Relaxed structures from a DFT study of Ta in place of Al at the 180° domain wall on (10-10) in wurtzite AlN

They can include metastable forms and reference structures, such as a clean host or a free molecule. Learned potentials proposed many of the starting structures, and made any amorphous part.

The defect with the wall at one place (Al107N108Ta, charge +2), relaxed in r2SCAN+rVV10:
216
Lattice="9.9454 0 0 0 9.3111 0 -0.0006 1.5534 24.2525" pbc="T T T"
N 2.705 2.242 0.94
N 7.678 2.242 0.942
N 2.705 5.346 0.941
N 7.676 5.346 0.946
N 2.705 8.45 0.94
N 7.678 8.449 0.942
Al 4.625 2.242 0.96
Al 9.597 2.242 0.963
Al 4.625 5.346 0.96
Al 9.595 5.346 0.967
Al 4.625 8.449 0.96
Al 9.596 8.449 0.963
N 0.237 0.69 1.813
Al 2.124 0.69 1.811
N 5.209 0.69 1.813
Al 7.096 0.69 1.813
N 0.237 3.793 1.815
Al 2.124 3.793 1.812
N 5.209 3.793 1.813
Al 7.095 3.793 1.814
N 0.237 6.898 1.815
Al 2.124 6.898 1.812
N 5.209 6.898 1.813
Al 7.095 6.898 1.814
N 2.717 0.69 3.601
Al 4.612 0.69 3.614
N 7.69 0.69 3.602
Al 9.585 0.69 3.614
N 2.717 3.794 3.602
Al 4.612 3.794 3.614
N 7.69 3.794 3.603
Al 9.585 3.793 3.615
N 2.717 6.898 3.602
Al 4.612 6.898 3.614
N 7.69 6.898 3.603
Al 9.585 6.898 3.615
N 0.231 2.242 4.496
Al 2.126 2.242 4.49
N 5.203 2.242 4.497
Al 7.099 2.242 4.491
N 0.231 5.346 4.496
Al 2.126 5.346 4.49
N 5.203 5.346 4.496
Al 7.099 5.346 4.491
N 0.231 8.45 4.496
Al 2.126 8.45 4.49
N 5.203 8.45 4.496
Al 7.099 8.45 4.491
N 2.724 2.242 6.285
Al 4.61 2.242 6.293
N 7.696 2.242 6.286
Al 9.583 2.242 6.292
N 2.724 5.346 6.285
Al 4.61 5.346 6.292
N 7.696 5.346 6.286
Al 9.583 5.346 6.291
N 2.724 8.45 6.285
Al 4.61 8.45 6.292
N 7.696 8.45 6.286
Al 9.583 8.45 6.291
Al 2.14 0.69 7.144
Al 7.112 0.69 7.144
Al 2.14 3.794 7.144
Al 7.112 3.794 7.144
Al 2.14 6.898 7.143
Al 7.111 6.898 7.143
N 0.22 0.69 7.155
N 5.192 0.69 7.158
N 0.22 3.794 7.155
N 5.192 3.794 7.157
N 0.221 6.898 7.153
N 5.191 6.898 7.157
Al 0.317 0.69 9.021
N 2.236 0.69 9.032
Al 5.29 0.69 9.025
N 7.209 0.691 9.031
Al 0.317 3.795 9.021
N 2.236 3.795 9.032
Al 5.29 3.795 9.025
N 7.209 3.794 9.031
Al 0.317 6.898 9.018
N 2.236 6.898 9.03
Al 5.29 6.898 9.024
N 7.208 6.898 9.029
Al 2.823 2.243 9.874
N 4.709 2.243 9.905
Al 7.793 2.243 9.874
N 9.68 2.242 9.899
Al 2.822 5.347 9.875
N 4.708 5.346 9.904
Al 7.792 5.348 9.874
N 9.679 5.348 9.898
Al 2.822 8.449 9.875
N 4.708 8.45 9.904
Al 7.792 8.449 9.874
N 9.679 8.448 9.898
Al 0.343 2.243 11.667
N 2.235 2.243 11.694
Al 5.314 2.243 11.679
N 7.208 2.243 11.693
N 2.233 5.348 11.694
Al 5.312 5.349 11.679
N 7.206 5.348 11.69
Al 0.341 5.354 11.666
Al 0.34 8.442 11.666
N 2.233 8.448 11.694
Al 5.312 8.447 11.679
N 7.206 8.448 11.69
Al 2.831 3.797 12.555
N 4.724 3.795 12.59
Al 7.793 3.798 12.555
N 9.694 3.797 12.573
Al 2.827 6.898 12.569
N 4.723 6.898 12.591
Al 7.795 6.898 12.566
N 9.696 6.898 12.588
Al 2.831 9.999 12.555
N 4.724 10.002 12.589
Al 7.793 9.998 12.555
N 9.694 9.999 12.573
Al 0.362 3.848 14.311
Al 0.362 9.948 14.311
N 2.244 3.793 14.383
Al 5.318 3.81 14.359
N 7.217 3.803 14.374
Al 0.346 6.898 14.356
N 2.239 6.898 14.384
Al 5.32 6.898 14.364
N 7.219 6.898 14.38
N 2.244 10.004 14.383
Al 5.318 9.987 14.359
N 7.217 9.994 14.374
Al 2.877 2.243 15.208
Al 7.73 2.243 15.228
N 9.685 2.243 15.219
N 4.755 2.243 15.284
N 4.733 5.348 15.279
N 9.706 5.342 15.283
Al 2.843 5.354 15.264
Al 7.799 5.353 15.265
Al 2.843 8.443 15.264
N 4.733 8.449 15.279
Al 7.799 8.444 15.265
N 9.706 8.455 15.283
Ta 0.295 2.243 17.072
N 2.244 2.243 17.07
Al 5.337 2.243 17.07
N 7.28 2.243 17.07
N 2.247 5.344 17.071
Al 0.363 5.407 17.053
Al 5.32 5.359 17.061
N 7.219 5.354 17.066
Al 0.363 8.39 17.053
Al 5.319 8.438 17.061
N 7.219 8.443 17.066
N 2.247 8.454 17.071
Al 2.877 3.844 18.003
N 4.755 3.791 17.966
Al 7.729 3.829 17.994
N 9.684 3.846 18.002
Al 2.843 6.899 17.983
N 4.732 6.898 17.969
Al 7.796 6.899 17.981
N 9.7 6.899 17.98
Al 2.877 9.953 18.003
N 4.755 10.006 17.966
Al 7.729 9.969 17.994
N 9.684 9.951 18.002
N 2.243 3.795 19.757
Al 5.315 3.796 19.793
N 7.215 3.797 19.771
Al 0.346 6.899 19.789
N 2.241 6.899 19.759
Al 5.315 6.899 19.777
N 7.215 6.899 19.761
N 2.243 10.002 19.757
Al 5.315 10.001 19.793
N 7.215 10.001 19.771
Al 0.359 3.815 19.855
Al 0.359 9.982 19.855
Al 2.84 2.243 20.677
N 4.727 2.243 20.658
Al 7.798 2.243 20.678
N 9.699 2.243 20.655
N 4.725 5.348 20.657
Al 2.836 5.356 20.678
Al 7.796 5.356 20.68
N 9.693 5.357 20.671
Al 2.836 8.441 20.678
N 4.725 8.45 20.657
Al 7.796 8.442 20.68
N 9.693 8.441 20.671
N 2.223 2.243 22.442
N 7.199 2.243 22.447
N 2.223 5.347 22.446
N 2.223 8.451 22.446
Al 0.338 2.243 22.493
Al 5.311 2.243 22.481
Al 5.309 5.348 22.478
N 7.196 5.348 22.45
Al 0.338 5.353 22.493
Al 0.338 8.445 22.493
Al 5.309 8.45 22.478
N 7.196 8.45 22.45
Al 2.807 3.796 23.33
N 4.724 3.795 23.319
Al 7.775 3.796 23.333
N 9.695 3.796 23.321
Al 2.807 6.899 23.332
N 4.723 6.899 23.32
Al 7.774 6.899 23.337
N 9.694 6.899 23.33
Al 2.807 10.002 23.33
N 4.724 10.003 23.319
Al 7.775 10.001 23.333
N 9.695 10.002 23.321

The defect with the wall at one place (Al107N108Ta, charge +2), relaxed in r2SCAN+rVV10:
216
Lattice="9.9454 0 0 0 9.3111 0 -0.0006 1.5534 24.2525" pbc="T T T"
N 2.732 2.241 0.938
Al 4.65 2.241 0.932
N 7.704 2.241 0.939
Al 9.623 2.241 0.926
N 2.731 5.345 0.94
Al 4.649 5.345 0.933
N 7.704 5.345 0.94
Al 9.622 5.344 0.929
N 2.731 8.449 0.939
Al 4.649 8.449 0.933
N 7.704 8.449 0.94
Al 9.623 8.449 0.929
N 0.26 0.691 1.806
Al 2.148 0.691 1.783
N 5.232 0.689 1.812
Al 7.118 0.69 1.784
N 0.26 3.792 1.806
Al 2.148 3.792 1.783
N 5.232 3.793 1.813
Al 7.118 3.792 1.784
N 0.26 6.897 1.808
Al 2.147 6.897 1.783
N 5.231 6.897 1.813
Al 7.117 6.897 1.783
N 2.734 0.692 3.599
Al 4.628 0.692 3.587
N 7.707 0.691 3.602
Al 9.6 0.697 3.574
N 2.734 3.791 3.599
Al 4.628 3.79 3.587
N 7.707 3.792 3.602
Al 9.6 3.785 3.574
N 2.732 6.897 3.601
Al 4.627 6.897 3.588
N 7.706 6.897 3.603
Al 9.598 6.897 3.576
N 0.245 2.241 4.496
Al 2.146 2.241 4.475
N 5.217 2.241 4.499
Al 7.113 2.241 4.477
N 0.247 5.342 4.481
Al 2.148 5.341 4.464
N 5.216 5.345 4.498
Al 7.109 5.342 4.463
N 5.216 8.449 4.498
N 0.247 8.452 4.481
Al 2.148 8.453 4.464
Al 7.109 8.452 4.463
Al 9.579 5.292 6.22
Al 9.579 8.502 6.22
N 2.721 2.241 6.289
Al 4.621 2.241 6.272
N 7.702 2.241 6.293
Al 9.595 2.241 6.264
N 2.724 5.337 6.282
Al 4.622 5.33 6.267
N 7.697 5.347 6.291
N 7.697 8.447 6.291
N 2.724 8.457 6.282
Al 4.622 8.464 6.267
N 0.255 6.897 7.127
Al 2.21 6.897 7.136
Al 7.064 6.897 7.116
N 0.234 0.685 7.192
Al 2.141 0.696 7.173
N 5.208 0.691 7.187
Al 7.098 0.697 7.173
N 0.235 3.798 7.191
Al 2.141 3.787 7.173
N 5.208 3.792 7.187
Al 7.098 3.786 7.173
N 5.186 6.897 7.192
N 2.722 0.697 8.974
Al 4.621 0.702 8.97
N 7.694 0.687 8.98
Al 9.577 0.75 8.962
Al 9.578 3.733 8.962
N 2.722 3.787 8.974
Al 4.621 3.781 8.97
N 7.694 3.797 8.98
N 2.661 6.897 8.978
Al 4.604 6.897 8.978
N 7.697 6.897 8.978
Ta 9.646 6.897 8.98
N 0.241 2.242 9.888
Al 2.144 2.242 9.889
N 5.208 2.241 9.877
Al 7.097 2.242 9.891
N 0.257 5.294 9.91
Al 2.212 5.312 9.903
N 5.186 5.35 9.875
Al 7.063 5.296 9.911
N 5.186 8.445 9.875
N 0.257 8.501 9.91
Al 2.211 8.483 9.903
Al 7.063 8.499 9.911
N 2.726 2.242 11.669
Al 4.625 2.242 11.685
N 7.699 2.242 11.667
Al 9.594 2.242 11.697
N 2.725 5.344 11.68
Al 4.625 5.344 11.701
N 7.698 5.345 11.665
N 7.698 8.449 11.665
N 2.726 8.451 11.68
Al 4.625 8.451 11.701
Al 9.581 5.325 11.763
Al 9.581 8.47 11.763
N 0.247 3.784 12.579
Al 2.144 3.785 12.588
N 5.215 3.793 12.565
Al 7.104 3.784 12.586
N 0.241 6.897 12.563
Al 2.142 6.897 12.586
N 5.213 6.897 12.566
Al 7.1 6.897 12.585
N 0.247 10.011 12.579
Al 2.144 10.01 12.588
N 5.215 10.002 12.565
Al 7.104 10.011 12.586
N 2.744 3.793 14.358
Al 4.63 3.793 14.386
N 7.717 3.794 14.354
Al 9.602 3.788 14.401
N 2.741 6.897 14.355
Al 4.628 6.897 14.389
N 7.717 6.897 14.351
Al 9.601 6.897 14.401
N 2.744 10.002 14.358
Al 4.63 10.002 14.386
N 7.716 10.001 14.354
Al 9.602 10.007 14.401
N 0.245 2.242 15.238
Al 2.165 2.242 15.245
N 5.216 2.242 15.228
Al 7.132 2.242 15.241
N 0.244 5.345 15.229
Al 2.164 5.344 15.241
N 5.215 5.346 15.227
Al 7.132 5.345 15.239
N 5.215 8.449 15.227
Al 7.132 8.45 15.239
N 0.244 8.45 15.229
Al 2.164 8.451 15.241
Al 0.344 2.242 17.128
N 2.263 2.242 17.106
Al 5.314 2.242 17.121
N 7.235 2.242 17.102
Al 0.343 5.346 17.123
N 2.262 5.346 17.103
Al 5.314 5.346 17.12
N 7.235 5.346 17.1
Al 0.343 8.45 17.123
N 2.262 8.45 17.103
Al 5.314 8.45 17.12
N 7.235 8.449 17.1
Al 2.844 3.795 17.974
N 4.73 3.794 17.974
Al 7.816 3.794 17.972
N 9.702 3.795 17.975
Al 2.844 6.898 17.973
N 4.73 6.898 17.973
Al 7.815 6.898 17.972
N 9.702 6.898 17.974
Al 2.844 10.001 17.974
N 4.73 10.001 17.974
Al 7.816 10.001 17.972
N 9.702 10.001 17.975
Al 0.354 3.795 19.776
N 2.249 3.795 19.764
Al 5.327 3.794 19.775
N 7.222 3.794 19.762
Al 0.354 6.898 19.775
N 2.249 6.898 19.763
Al 5.327 6.898 19.775
N 7.222 6.898 19.762
Al 0.354 10.001 19.776
N 2.249 10.001 19.764
Al 5.327 10.001 19.775
N 7.222 10.001 19.762
Al 2.84 2.242 20.651
N 4.736 2.242 20.657
Al 7.813 2.242 20.651
N 9.708 2.242 20.656
Al 2.84 5.346 20.651
N 4.735 5.346 20.657
Al 7.812 5.346 20.651
N 9.708 5.346 20.657
Al 2.84 8.45 20.652
N 4.736 8.45 20.657
Al 7.813 8.45 20.651
N 9.708 8.449 20.657
N 2.243 2.242 22.446
N 7.215 2.242 22.446
N 2.243 5.346 22.447
N 7.215 5.346 22.446
N 2.243 8.45 22.447
N 7.215 8.45 22.446
Al 0.356 2.242 22.452
Al 5.329 2.242 22.453
Al 0.356 5.346 22.452
Al 5.329 5.346 22.453
Al 0.356 8.45 22.452
Al 5.328 8.45 22.453
Al 2.828 3.794 23.304
N 4.748 3.794 23.317
Al 7.798 3.794 23.303
N 9.718 3.794 23.314
Al 2.827 6.898 23.305
N 4.747 6.898 23.319
Al 7.799 6.898 23.305
N 9.719 6.898 23.316
Al 2.827 10.002 23.305
N 4.747 10.002 23.318
Al 7.799 10.002 23.305
N 9.719 10.002 23.316

The defect with the wall at one place (Al107N108Ta, charge +2), relaxed in r2SCAN+rVV10:
216
Lattice="9.9454 0 0 0 9.3111 0 -0.0006 1.5534 24.2525" pbc="T T T"
N 2.713 2.242 0.938
Al 4.632 2.242 0.939
N 7.686 2.242 0.938
Al 9.605 2.242 0.937
N 2.713 5.346 0.938
Al 4.633 5.346 0.939
N 7.686 5.346 0.938
Al 9.605 5.346 0.938
N 2.713 8.45 0.939
Al 4.633 8.45 0.939
N 7.686 8.45 0.939
Al 9.605 8.45 0.938
N 0.244 0.691 1.807
Al 2.131 0.691 1.79
N 5.216 0.691 1.809
Al 7.103 0.691 1.791
N 0.244 3.794 1.806
Al 2.131 3.794 1.79
N 5.216 3.794 1.809
Al 7.102 3.794 1.79
N 0.244 6.898 1.808
Al 2.131 6.897 1.79
N 5.216 6.898 1.809
Al 7.103 6.898 1.791
N 2.723 0.691 3.599
Al 4.618 0.691 3.593
N 7.696 0.691 3.599
Al 9.591 0.692 3.59
N 2.723 3.794 3.597
Al 4.618 3.794 3.593
N 7.695 3.794 3.597
Al 9.59 3.794 3.587
N 2.723 6.897 3.599
Al 4.618 6.897 3.593
N 7.696 6.898 3.599
Al 9.59 6.897 3.59
N 0.236 2.244 4.488
Al 2.132 2.244 4.468
N 5.207 2.243 4.494
Al 7.102 2.244 4.468
N 0.236 5.344 4.488
Al 2.132 5.344 4.468
N 5.207 5.346 4.494
Al 7.102 5.345 4.468
N 0.236 8.45 4.489
Al 2.131 8.45 4.466
N 5.209 8.45 4.493
Al 7.103 8.45 4.468
N 2.728 2.246 6.282
Al 4.615 2.246 6.275
N 7.699 2.244 6.28
Al 9.582 2.249 6.263
N 2.728 5.343 6.282
Al 4.615 5.343 6.275
N 7.699 5.345 6.28
Al 9.582 5.339 6.263
N 2.73 8.45 6.281
Al 4.617 8.45 6.273
N 7.699 8.45 6.283
Al 9.583 8.45 6.263
N 0.226 0.694 7.136
Al 2.151 0.692 7.116
Al 7.109 0.694 7.12
Al 2.143 3.794 7.133
Al 7.113 3.794 7.131
N 0.226 6.895 7.136
Al 2.151 6.897 7.116
Al 7.109 6.895 7.12
N 5.19 0.691 7.157
N 0.219 3.794 7.157
N 5.194 3.794 7.158
N 5.19 6.898 7.157
Al 0.327 0.744 8.969
N 2.233 0.691 9.03
Al 5.297 0.705 9.014
N 7.218 0.7 9.022
Al 0.317 3.795 9.012
N 2.232 3.795 9.034
Al 5.296 3.795 9.018
N 7.218 3.795 9.028
Al 0.327 6.846 8.969
N 2.233 6.898 9.03
Al 5.297 6.884 9.014
N 7.218 6.889 9.022
Al 2.865 8.45 9.816
Al 7.728 8.45 9.845
N 9.666 8.45 9.842
Al 2.832 2.249 9.88
N 4.714 2.244 9.906
Al 7.79 2.25 9.884
N 9.685 2.24 9.915
Al 2.832 5.34 9.88
N 4.714 5.346 9.906
Al 7.79 5.339 9.884
N 9.685 5.349 9.915
N 4.734 8.45 9.909
N 2.239 2.24 11.695
N 7.21 2.25 11.691
Al 0.358 2.303 11.684
Al 5.313 2.256 11.69
Al 0.358 5.287 11.684
N 2.239 5.35 11.695
Al 5.313 5.334 11.69
N 7.21 5.34 11.691
Ta 0.29 8.45 11.698
N 2.234 8.45 11.695
Al 5.331 8.45 11.696
N 7.271 8.45 11.693
Al 2.835 3.795 12.605
N 4.725 3.795 12.593
Al 7.787 3.795 12.604
N 9.692 3.795 12.605
Al 2.869 6.849 12.626
N 9.678 6.849 12.627
N 4.748 6.903 12.59
Al 7.721 6.865 12.617
N 4.748 9.998 12.59
Al 7.721 10.035 12.617
Al 2.869 10.052 12.626
N 9.678 10.052 12.627
Al 0.345 3.795 14.412
N 2.238 3.795 14.383
Al 5.314 3.795 14.399
N 7.212 3.795 14.385
N 2.24 6.899 14.381
Al 5.313 6.897 14.415
N 7.212 6.897 14.395
N 2.24 10.002 14.381
Al 5.314 10.004 14.415
N 7.212 10.004 14.395
Al 0.358 6.878 14.479
Al 0.358 10.023 14.478
N 4.724 2.244 15.281
Al 2.832 2.253 15.307
Al 7.792 2.252 15.309
N 9.692 2.253 15.295
Al 2.832 5.337 15.307
N 4.724 5.346 15.281
Al 7.792 5.338 15.309
N 9.692 5.337 15.296
Al 2.836 8.45 15.306
N 4.726 8.45 15.282
Al 7.793 8.45 15.307
N 9.698 8.45 15.279
Al 0.337 2.249 17.109
N 2.232 2.243 17.074
Al 5.309 2.244 17.095
N 7.205 2.244 17.078
Al 0.337 5.341 17.109
N 2.232 5.347 17.074
Al 5.309 5.346 17.095
N 7.205 5.346 17.078
Al 0.337 8.451 17.109
N 2.232 8.451 17.071
Al 5.311 8.451 17.097
N 7.208 8.451 17.075
Al 2.823 3.795 17.988
N 4.718 3.795 17.969
Al 7.791 3.795 17.991
N 9.688 3.795 17.978
Al 2.823 6.898 17.986
N 4.719 6.899 17.968
Al 7.792 6.898 17.988
N 9.69 6.898 17.97
Al 2.823 10.003 17.986
N 4.718 10.002 17.968
Al 7.792 10.004 17.988
N 9.69 10.003 17.97
Al 0.332 3.795 19.783
N 2.229 3.795 19.763
Al 5.304 3.795 19.777
N 7.201 3.795 19.765
Al 0.332 6.899 19.779
N 2.229 6.899 19.761
Al 5.304 6.899 19.776
N 7.202 6.899 19.763
Al 0.332 10.003 19.779
N 2.229 10.003 19.761
Al 5.304 10.003 19.776
N 7.202 10.003 19.762
Al 2.822 2.243 20.661
N 4.716 2.243 20.655
Al 7.794 2.243 20.662
N 9.688 2.243 20.657
Al 2.822 5.348 20.661
N 4.716 5.348 20.655
Al 7.794 5.347 20.662
N 9.688 5.348 20.657
Al 2.822 8.451 20.66
N 4.716 8.451 20.655
Al 7.794 8.451 20.661
N 9.688 8.451 20.655
N 2.223 2.243 22.445
N 7.195 2.243 22.446
N 2.223 5.348 22.445
N 7.195 5.348 22.446
N 2.223 8.451 22.445
N 7.195 8.451 22.445
Al 0.336 2.243 22.461
Al 5.308 2.243 22.46
Al 0.336 5.348 22.461
Al 5.308 5.347 22.459
Al 0.336 8.451 22.46
Al 5.309 8.451 22.459
Al 2.808 3.795 23.313
N 4.726 3.795 23.316
Al 7.779 3.795 23.313
N 9.699 3.795 23.315
Al 2.808 6.899 23.313
N 4.727 6.899 23.316
Al 7.78 6.899 23.313
N 9.699 6.9 23.315
Al 2.808 10.003 23.313
N 4.726 10.003 23.316
Al 7.78 10.003 23.314
N 9.699 10.003 23.316

The defect with the wall at one place (Al107N108Ta, charge +2), relaxed in r2SCAN+rVV10:
216
Lattice="9.9454 0 0 0 9.3111 0 -0.0006 1.5534 24.2525" pbc="T T T"
N 2.716 2.242 0.939
Al 4.635 2.242 0.939
N 7.688 2.242 0.939
Al 9.607 2.242 0.937
N 2.716 5.346 0.939
Al 4.635 5.346 0.939
N 7.688 5.346 0.939
Al 9.607 5.346 0.937
N 2.716 8.449 0.939
Al 4.635 8.449 0.939
N 7.688 8.449 0.939
Al 9.607 8.449 0.938
N 0.247 0.69 1.807
Al 2.134 0.69 1.792
N 5.219 0.69 1.81
Al 7.106 0.69 1.792
N 0.247 3.794 1.805
Al 2.134 3.794 1.791
N 5.219 3.794 1.809
Al 7.106 3.794 1.791
N 0.247 6.897 1.807
Al 2.134 6.898 1.792
N 5.219 6.898 1.81
Al 7.106 6.897 1.792
N 2.727 0.691 3.599
Al 4.621 0.691 3.592
N 7.699 0.691 3.599
Al 9.593 0.691 3.588
N 2.728 3.794 3.597
Al 4.622 3.794 3.592
N 7.7 3.794 3.597
Al 9.593 3.794 3.584
N 2.727 6.898 3.599
Al 4.621 6.897 3.593
N 7.699 6.897 3.599
Al 9.593 6.897 3.588
N 0.242 2.244 4.486
Al 2.14 2.244 4.473
N 5.213 2.242 4.494
Al 7.11 2.243 4.473
N 0.242 5.344 4.486
Al 2.14 5.344 4.473
N 5.213 5.346 4.494
Al 7.11 5.345 4.473
N 0.241 8.45 4.488
Al 2.139 8.45 4.472
N 5.213 8.45 4.494
Al 7.11 8.45 4.473
N 2.727 2.245 6.285
Al 4.625 2.245 6.27
N 7.699 2.244 6.284
Al 9.595 2.251 6.255
N 2.727 5.343 6.285
Al 4.625 5.343 6.271
N 7.699 5.345 6.284
Al 9.595 5.337 6.255
N 2.724 8.45 6.287
Al 4.623 8.45 6.269
N 7.698 8.45 6.285
Al 9.593 8.45 6.257
Al 2.138 0.695 7.142
Al 7.097 0.693 7.143
Al 2.138 6.893 7.142
Al 7.097 6.895 7.143
N 0.243 0.695 7.163
N 5.207 0.69 7.184
N 0.237 3.794 7.183
Al 2.133 3.794 7.156
N 5.211 3.794 7.183
Al 7.104 3.794 7.156
N 0.243 6.893 7.163
N 5.207 6.899 7.184
Al 9.566 0.751 8.903
Al 9.566 6.838 8.903
N 2.732 0.694 8.97
Al 4.632 0.698 8.965
N 7.699 0.696 8.963
N 2.728 3.794 8.97
Al 4.618 3.794 8.962
N 7.705 3.794 8.971
Al 9.587 3.794 8.96
N 2.732 6.895 8.97
Al 4.632 6.89 8.965
N 7.699 6.893 8.963
Al 2.159 2.249 9.828
N 5.192 2.244 9.848
Al 7.108 2.249 9.825
Al 2.159 5.34 9.828
N 5.192 5.344 9.848
Al 7.108 5.339 9.825
N 0.207 8.45 9.772
Al 2.207 8.45 9.774
Al 7.115 8.45 9.797
N 0.23 2.238 9.85
N 0.23 5.35 9.85
N 5.203 8.45 9.862
N 2.243 2.241 11.721
Al 0.337 2.304 11.712
Al 5.291 2.253 11.716
N 7.212 2.251 11.713
Al 0.337 5.285 11.712
N 2.243 5.348 11.721
Al 5.291 5.336 11.716
N 7.212 5.338 11.713
Ta 0.218 8.45 11.703
N 2.185 8.45 11.727
Al 5.336 8.45 11.723
N 7.333 8.45 11.7
Al 2.833 3.795 12.602
N 4.713 3.795 12.597
Al 7.785 3.795 12.598
N 9.678 3.795 12.611
N 9.67 6.827 12.634
Al 2.854 6.856 12.621
N 4.731 6.911 12.589
Al 7.729 6.854 12.618
Al 2.854 10.044 12.621
N 4.731 9.989 12.589
Al 7.729 10.046 12.618
N 9.67 10.073 12.634
Al 0.34 3.795 14.419
N 2.232 3.795 14.384
Al 5.312 3.795 14.404
N 7.207 3.795 14.385
N 2.237 6.898 14.384
Al 5.307 6.898 14.419
N 7.204 6.897 14.394
N 2.237 10.002 14.384
Al 5.307 10.003 14.419
N 7.204 10.003 14.394
Al 0.357 6.876 14.482
Al 0.357 10.024 14.482
N 4.719 2.244 15.28
Al 2.827 2.253 15.306
Al 7.786 2.252 15.308
N 9.687 2.253 15.299
Al 2.827 5.336 15.306
N 4.719 5.346 15.281
Al 7.786 5.338 15.308
N 9.687 5.337 15.299
Al 2.83 8.45 15.306
N 4.72 8.45 15.283
Al 7.787 8.45 15.305
N 9.693 8.45 15.276
Al 0.334 2.249 17.111
N 2.229 2.243 17.075
Al 5.305 2.244 17.096
N 7.201 2.244 17.078
Al 0.334 5.341 17.111
N 2.229 5.347 17.075
Al 5.305 5.346 17.096
N 7.201 5.346 17.078
Al 0.334 8.45 17.109
N 2.228 8.45 17.072
Al 5.308 8.45 17.098
N 7.205 8.45 17.075
Al 2.82 3.795 17.988
N 4.715 3.795 17.969
Al 7.788 3.795 17.991
N 9.685 3.795 17.98
Al 2.82 6.898 17.986
N 4.716 6.899 17.968
Al 7.79 6.897 17.987
N 9.688 6.898 17.97
Al 2.82 10.003 17.986
N 4.716 10.002 17.968
Al 7.79 10.004 17.987
N 9.688 10.003 17.97
Al 0.33 3.795 19.784
N 2.228 3.795 19.764
Al 5.302 3.795 19.777
N 7.2 3.795 19.766
Al 0.33 6.899 19.78
N 2.228 6.899 19.762
Al 5.303 6.899 19.776
N 7.201 6.899 19.763
Al 0.33 10.002 19.779
N 2.228 10.002 19.761
Al 5.303 10.003 19.776
N 7.201 10.002 19.763
Al 2.821 2.243 20.661
N 4.715 2.243 20.656
Al 7.793 2.243 20.662
N 9.687 2.242 20.658
Al 2.821 5.347 20.661
N 4.715 5.347 20.656
Al 7.793 5.347 20.662
N 9.687 5.348 20.658
Al 2.821 8.451 20.661
N 4.715 8.451 20.655
Al 7.793 8.451 20.661
N 9.688 8.451 20.656
N 2.223 2.243 22.446
N 7.195 2.243 22.447
N 2.223 5.347 22.446
N 7.195 5.347 22.447
N 2.223 8.451 22.446
N 7.196 8.451 22.446
Al 0.336 2.243 22.461
Al 5.309 2.243 22.459
Al 0.336 5.348 22.461
Al 5.309 5.347 22.459
Al 0.336 8.451 22.46
Al 5.309 8.451 22.459
Al 2.808 3.795 23.313
N 4.728 3.795 23.316
Al 7.78 3.795 23.313
N 9.7 3.795 23.315
Al 2.809 6.899 23.313
N 4.728 6.899 23.316
Al 7.78 6.899 23.313
N 9.7 6.899 23.315
Al 2.808 10.003 23.314
N 4.728 10.002 23.316
Al 7.78 10.003 23.314
N 9.7 10.002 23.316
